Relaxed crystal structures

NaTl2VO4 (Imm2), relaxed in r2SCAN:
{"group": "Imm2", "cell": {"a": 5.865, "b": 7.486, "c": 7.308}, "sites": [["V", "2a", 0, 0, 0], ["O", "4c", 0.2448, 0, 0.1311], ["O", "4d", 0, 0.1894, 0.8694], ["Na", "2b", 0, 0.5, -0.1295], ["Tl", "4d", 0, 0.2444, 0.5241]]}

K2Tl2V2O7 (P-3m1), relaxed in r2SCAN:
{"group": "P-3m1", "cell": {"a": 5.877, "c": 7.695}, "sites": [["Tl", "2d", "1/3", "2/3", 0.0873], ["K", "2d", "1/3", "2/3", 0.5817], ["V", "2c", 0, 0, 0.2342], ["O", "1a", 0, 0, 0], ["O", "6i", 0.1573, -0.1573, 0.3037]]}

Cs2Tl2V2O7 (P-3m1), relaxed in r2SCAN:
{"group": "P-3m1", "cell": {"a": 6.081, "c": 8.286}, "sites": [["Tl", "2d", "1/3", "2/3", 0.0932], ["Cs", "2d", "1/3", "2/3", 0.5942], ["V", "2c", 0, 0, 0.2168], ["O", "1a", 0, 0, 0], ["O", "6i", 0.152, -0.152, 0.2823]]}

Cs2Tl2V2O7 (R-3m), relaxed in r2SCAN:
{"group": "R-3m", "cell": {"a": 6.106, "c": 26.539}, "sites": [["Tl", "6c", 0, 0, 0.3664], ["Cs", "6c", 0, 0, 0.2075], ["V", "6c", 0, 0, 0.0676], ["O", "3a", 0, 0, 0], ["O", "18h", 0.1496, -0.1496, 0.0898]]}

Cs2Tl2V2O7 (P3m1), relaxed in r2SCAN:
{"group": "P3m1", "cell": {"a": 6.175, "c": 7.973}, "sites": [["Tl", "1b", "1/3", "2/3", 0.105], ["Cs", "1b", "1/3", "2/3", 0.5919], ["Cs", "1c", "2/3", "1/3", -0.0218], ["Tl", "1c", "2/3", "1/3", 0.4759], ["V", "1a", 0, 0, 0.2188], ["V", "1a", 0, 0, 0.7644], ["O", "1a", 0, 0, -0.0062], ["O", "3d", 0.1509, -0.1509, 0.283], ["O", "3d", -0.1498, 0.1498, 0.6992]]}
